Relaxed structures: PdTl2F6

In PdTl2F6, every F atom was replaced by Cl or Br. Each began in the structure of PdTl2F6, and the atoms and the lattice relaxed within its symmetry.

PdTl2F6 (Fm-3m), relaxed in r2SCAN+SOC (our DFT code):
{"group": "Fm-3m", "cell": {"a": 8.537}, "sites": [["F", "24e", 0, 0, 0.2247], ["Pd", "4a", 0, 0, 0], ["Tl", "8c", 0.25, 0.25, 0.25]]}

PdTl2F6 (Fm-3m), relaxed in rMS-RPBEl (VASP):
{"group": "Fm-3m", "cell": {"a": 9.02}, "sites": [["F", "24e", 0, 0, 0.2148], ["Pd", "4a", 0, 0, 0], ["Tl", "8c", 0.25, 0.25, 0.25]]}

PdTl2F6 (Fm-3m), relaxed in B1WC (VASP):
{"group": "Fm-3m", "cell": {"a": 8.534}, "sites": [["F", "24e", 0, 0, 0.223], ["Pd", "4a", 0, 0, 0], ["Tl", "8c", 0.25, 0.25, 0.25]]}

PdTl2F6 (Fm-3m), relaxed in BLYP (SIESTA):
{"group": "Fm-3m", "cell": {"a": 8.897}, "sites": [["F", "24e", 0, 0, 0.2209], ["Pd", "4a", 0, 0, 0], ["Tl", "8c", 0.25, 0.25, 0.25]]}

PdTl2Cl6 (Fm-3m), relaxed in r2SCAN+SOC (our DFT code):
{"group": "Fm-3m", "cell": {"a": 9.805}, "sites": [["Cl", "24e", 0, 0, 0.2374], ["Pd", "4a", 0, 0, 0], ["Tl", "8c", 0.25, 0.25, 0.25]]}

PdTl2Cl6 (Fm-3m), relaxed in BLYP (SIESTA):
{"group": "Fm-3m", "cell": {"a": 10.279}, "sites": [["Cl", "24e", 0, 0, 0.2328], ["Pd", "4a", 0, 0, 0], ["Tl", "8c", 0.25, 0.25, 0.25]]}

PdTl2Br6 (Fm-3m), relaxed in r2SCAN+SOC (our DFT code):
{"group": "Fm-3m", "cell": {"a": 10.294}, "sites": [["Br", "24e", 0, 0, 0.2411], ["Pd", "4a", 0, 0, 0], ["Tl", "8c", 0.25, 0.25, 0.25]]}

PdTl2Br6 (Fm-3m), relaxed in rMS-RPBEl (VASP):
{"group": "Fm-3m", "cell": {"a": 10.822}, "sites": [["Br", "24e", 0, 0, 0.23], ["Pd", "4a", 0, 0, 0], ["Tl", "8c", 0.25, 0.25, 0.25]]}

PdTl2Br6 (Fm-3m), relaxed in B1WC (VASP):
{"group": "Fm-3m", "cell": {"a": 10.097}, "sites": [["Br", "24e", 0, 0, 0.2422], ["Pd", "4a", 0, 0, 0], ["Tl", "8c", 0.25, 0.25, 0.25]]}

PdTl2Br6 (Fm-3m), relaxed in BLYP (SIESTA):
{"group": "Fm-3m", "cell": {"a": 10.795}, "sites": [["Br", "24e", 0, 0, 0.2371], ["Pd", "4a", 0, 0, 0], ["Tl", "8c", 0.25, 0.25, 0.25]]}
